Relaxed structures: Fm-3m Cu(100) on Cmcm HfGe2(010)

9 cells of Cu(100) on 4 of HfGe2(010), with [01-1] along [001]; the film is strained by −0.2% and −1.4% in the plane and +1.1% along its normal. The learned potential PET-MAD placed the film on the substrate, for up to three pairs of terminations. DFT then relaxed up to 6 Å on each side of the interface, with the rest of the substrate held and the rest of the film rigid, and the same atoms of each slab alone.

The interface (Cu63Ge32Hf16), relaxed in r2SCAN+rVV10:
111
Lattice="7.4656 0 0 0 7.5595 0 0 0 40.32" pbc="T T F"
Ge 2.803 0.011 7.478
Ge 6.535 0.011 7.478
Ge 0.933 1.896 7.459
Ge 4.665 1.896 7.459
Ge 2.803 3.79 7.478
Ge 6.535 3.79 7.478
Ge 0.933 5.676 7.459
Ge 4.665 5.676 7.459
Hf 2.8 1.889 9.767
Hf 6.532 1.889 9.767
Hf 2.8 5.669 9.767
Hf 6.532 5.669 9.767
Ge 0.933 3.778 10.128
Ge 4.666 3.778 10.128
Ge 0.933 7.558 10.128
Ge 4.666 7.558 10.128
Ge 2.8 0 12.022
Ge 6.532 0 12.022
Ge 2.8 3.78 12.022
Ge 6.532 3.78 12.022
Hf 0.933 1.89 12.718
Hf 4.666 1.89 12.718
Hf 0.933 5.67 12.718
Hf 4.666 5.67 12.718
Ge 0.933 0 14.867
Ge 4.666 0 14.867
Ge 2.8 1.89 14.875
Ge 6.532 1.89 14.875
Ge 0.933 3.78 14.867
Ge 4.666 3.78 14.867
Ge 2.8 5.67 14.875
Ge 6.532 5.67 14.875
Hf 2.799 3.814 17.018
Hf 6.532 3.787 17.036
Hf 2.799 7.526 17.018
Hf 6.532 7.553 17.035
Ge 0.912 1.891 17.695
Ge 4.686 1.891 17.695
Ge 0.891 5.67 17.925
Ge 4.707 5.67 17.925
Ge 2.798 1.891 19.459
Ge 6.531 1.891 19.761
Ge 2.798 5.671 19.874
Hf 0.952 0.034 19.965
Hf 4.644 0.034 19.965
Hf 0.952 3.749 19.965
Hf 4.645 3.749 19.965
Ge 6.53 5.672 20.491
Cu 2.798 1.893 21.932
Cu 0.302 1.895 22.155
Cu 5.293 1.897 22.156
Cu 2.794 4.405 22.159
Cu 2.796 6.94 22.16
Cu 0.283 4.441 22.41
Cu 5.304 4.444 22.411
Cu 0.284 6.909 22.411
Cu 5.307 6.91 22.412
Cu 1.582 0.669 23.977
Cu 4.01 0.67 23.977
Cu 1.58 3.121 23.976
Cu 4.009 3.122 23.976
Cu 6.529 0.67 24.075
Cu 6.527 3.123 24.074
Cu 1.582 5.674 24.076
Cu 4.007 5.676 24.077
Cu 6.528 5.676 24.205
Cu 0.318 1.896 25.836
Cu 2.795 1.896 25.82
Cu 5.272 1.897 25.836
Cu 0.331 4.389 25.848
Cu 2.795 4.403 25.837
Cu 5.259 4.389 25.848
Cu 2.795 6.948 25.837
Cu 0.331 6.962 25.848
Cu 5.259 6.963 25.848
Cu 1.551 0.636 27.646
Cu 4.039 0.636 27.646
Cu 6.528 0.636 27.646
Cu 1.551 3.156 27.646
Cu 4.039 3.156 27.646
Cu 6.528 3.156 27.646
Cu 1.551 5.676 27.646
Cu 4.039 5.676 27.646
Cu 6.528 5.676 27.646
Cu 0.307 1.897 29.42
Cu 2.796 1.897 29.42
Cu 5.284 1.897 29.42
Cu 0.307 4.417 29.42
Cu 2.796 4.417 29.42
Cu 5.284 4.417 29.42
Cu 0.307 6.937 29.42
Cu 2.796 6.937 29.42
Cu 5.284 6.937 29.42
Cu 1.55 0.635 31.214
Cu 4.039 0.635 31.214
Cu 6.527 0.635 31.214
Cu 1.55 3.155 31.214
Cu 4.039 3.155 31.214
Cu 6.527 3.155 31.214
Cu 1.55 5.674 31.214
Cu 4.039 5.674 31.214
Cu 6.527 5.674 31.214
Cu 0.307 1.895 32.951
Cu 2.795 1.895 32.951
Cu 5.284 1.895 32.951
Cu 0.307 4.415 32.951
Cu 2.795 4.415 32.951
Cu 5.284 4.415 32.951
Cu 0.307 6.934 32.951
Cu 2.795 6.934 32.951
Cu 5.284 6.934 32.951

The strained slab of Fm-3m Cu(100) alone (Cu63), relaxed in r2SCAN+rVV10:
63
Lattice="7.4656 0 0 0 7.5595 0 0 0 24" pbc="T T F"
Cu 0.305 1.899 6.638
Cu 2.793 1.898 6.639
Cu 5.282 1.901 6.638
Cu 0.302 4.419 6.639
Cu 2.791 4.418 6.639
Cu 5.279 4.42 6.639
Cu 0.303 6.939 6.639
Cu 2.792 6.938 6.639
Cu 5.281 6.94 6.639
Cu 1.548 0.639 8.386
Cu 4.037 0.639 8.386
Cu 6.525 0.64 8.386
Cu 1.548 3.159 8.386
Cu 4.036 3.159 8.386
Cu 6.525 3.16 8.386
Cu 1.547 5.678 8.386
Cu 4.036 5.679 8.386
Cu 6.524 5.68 8.386
Cu 0.304 1.899 10.187
Cu 2.792 1.899 10.186
Cu 5.281 1.899 10.187
Cu 0.303 4.419 10.187
Cu 2.792 4.419 10.187
Cu 5.28 4.419 10.187
Cu 0.303 6.939 10.187
Cu 2.792 6.939 10.187
Cu 5.28 6.939 10.187
Cu 1.548 0.639 12.001
Cu 4.036 0.639 12.001
Cu 6.525 0.639 12.001
Cu 1.548 3.159 12.001
Cu 4.036 3.159 12.001
Cu 6.525 3.159 12.001
Cu 1.548 5.679 12.001
Cu 4.036 5.679 12.001
Cu 6.525 5.679 12.001
Cu 0.304 1.9 13.775
Cu 2.793 1.9 13.775
Cu 5.281 1.9 13.775
Cu 0.304 4.42 13.775
Cu 2.793 4.42 13.775
Cu 5.281 4.42 13.775
Cu 0.304 6.94 13.775
Cu 2.793 6.94 13.775
Cu 5.281 6.94 13.775
Cu 1.547 0.638 15.569
Cu 4.036 0.638 15.569
Cu 6.524 0.638 15.569
Cu 1.547 3.158 15.569
Cu 4.036 3.158 15.569
Cu 6.524 3.158 15.569
Cu 1.547 5.678 15.569
Cu 4.036 5.678 15.569
Cu 6.524 5.678 15.569
Cu 0.304 1.898 17.307
Cu 2.792 1.898 17.307
Cu 5.281 1.898 17.307
Cu 0.304 4.418 17.307
Cu 2.792 4.418 17.307
Cu 5.281 4.418 17.307
Cu 0.304 6.938 17.307
Cu 2.792 6.938 17.307
Cu 5.281 6.938 17.307

The interface (Cu63Ge32Hf16), relaxed in r2SCAN+rVV10:
111
Lattice="7.4656 0 0 0 7.5595 0 0 0 38.4" pbc="T T F"
Ge 0.933 1.887 6.567
Ge 4.666 1.887 6.567
Ge 0.933 5.667 6.567
Ge 4.666 5.667 6.567
Hf 2.797 3.778 6.727
Hf 6.53 3.778 6.727
Hf 2.797 7.557 6.727
Hf 6.53 7.557 6.727
Ge 2.798 1.887 8.697
Ge 6.531 1.887 8.697
Ge 2.798 5.667 8.697
Ge 6.531 5.667 8.697
Hf 0.933 3.775 9.421
Hf 4.666 3.775 9.421
Hf 0.933 7.555 9.421
Hf 4.666 7.555 9.421
Ge 2.8 0 11.559
Ge 6.532 0 11.559
Ge 0.933 1.89 11.55
Ge 4.666 1.89 11.55
Ge 2.8 3.78 11.559
Ge 6.532 3.78 11.559
Ge 0.933 5.67 11.55
Ge 4.666 5.67 11.55
Hf 2.8 1.89 13.708
Hf 6.532 1.89 13.708
Hf 2.8 5.67 13.708
Hf 6.532 5.67 13.708
Ge 0.933 0 14.404
Ge 4.666 0 14.404
Ge 0.933 3.78 14.404
Ge 4.666 3.78 14.404
Ge 6.532 0.004 16.146
Ge 2.8 0.011 16.182
Ge 2.799 3.783 16.216
Ge 6.532 3.79 16.17
Hf 0.934 1.901 16.8
Hf 4.665 1.901 16.8
Hf 0.937 5.673 16.826
Hf 4.662 5.673 16.827
Ge 0.921 0.028 18.936
Ge 4.678 0.028 18.937
Ge 6.532 1.9 18.911
Ge 6.532 5.71 18.954
Ge 4.704 3.804 19.148
Ge 2.798 5.718 19.114
Ge 2.8 1.856 19.246
Ge 0.894 3.805 19.15
Cu 6.533 0.179 20.866
Cu 1.553 0.24 21.247
Cu 4.047 0.245 21.247
Cu 6.533 2.739 21.188
Cu 1.562 2.77 21.286
Cu 4.038 2.775 21.286
Cu 1.568 5.264 21.259
Cu 4.036 5.269 21.258
Cu 6.535 5.26 21.296
Cu 0.282 1.472 23.003
Cu 2.8 1.495 23.037
Cu 5.319 1.475 23.004
Cu 0.312 4.003 23.041
Cu 5.29 4.006 23.041
Cu 2.801 6.537 23.039
Cu 0.3 6.559 23.009
Cu 5.302 6.562 23.008
Cu 2.801 4.024 23.091
Cu 1.555 0.239 24.822
Cu 4.046 0.239 24.822
Cu 6.534 0.232 24.831
Cu 1.547 2.741 24.822
Cu 4.054 2.742 24.822
Cu 6.533 2.754 24.825
Cu 1.543 5.287 24.825
Cu 4.059 5.288 24.824
Cu 6.534 5.277 24.816
Cu 0.312 1.496 26.619
Cu 2.801 1.496 26.619
Cu 5.289 1.496 26.619
Cu 0.312 4.015 26.619
Cu 2.801 4.015 26.619
Cu 5.289 4.015 26.619
Cu 0.312 6.535 26.619
Cu 2.801 6.535 26.619
Cu 5.289 6.535 26.619
Cu 1.557 0.236 28.393
Cu 4.046 0.236 28.393
Cu 6.534 0.236 28.393
Cu 1.557 2.756 28.393
Cu 4.046 2.756 28.393
Cu 6.534 2.756 28.393
Cu 1.557 5.276 28.393
Cu 4.046 5.276 28.393
Cu 6.534 5.276 28.393
Cu 0.312 1.494 30.187
Cu 2.8 1.494 30.187
Cu 5.289 1.494 30.187
Cu 0.312 4.014 30.187
Cu 2.8 4.014 30.187
Cu 5.289 4.014 30.187
Cu 0.312 6.534 30.187
Cu 2.8 6.534 30.187
Cu 5.289 6.534 30.187
Cu 1.557 0.234 31.924
Cu 4.045 0.234 31.924
Cu 6.534 0.234 31.924
Cu 1.557 2.754 31.924
Cu 4.045 2.754 31.924
Cu 6.534 2.754 31.924
Cu 1.557 5.274 31.924
Cu 4.045 5.274 31.924
Cu 6.534 5.274 31.924
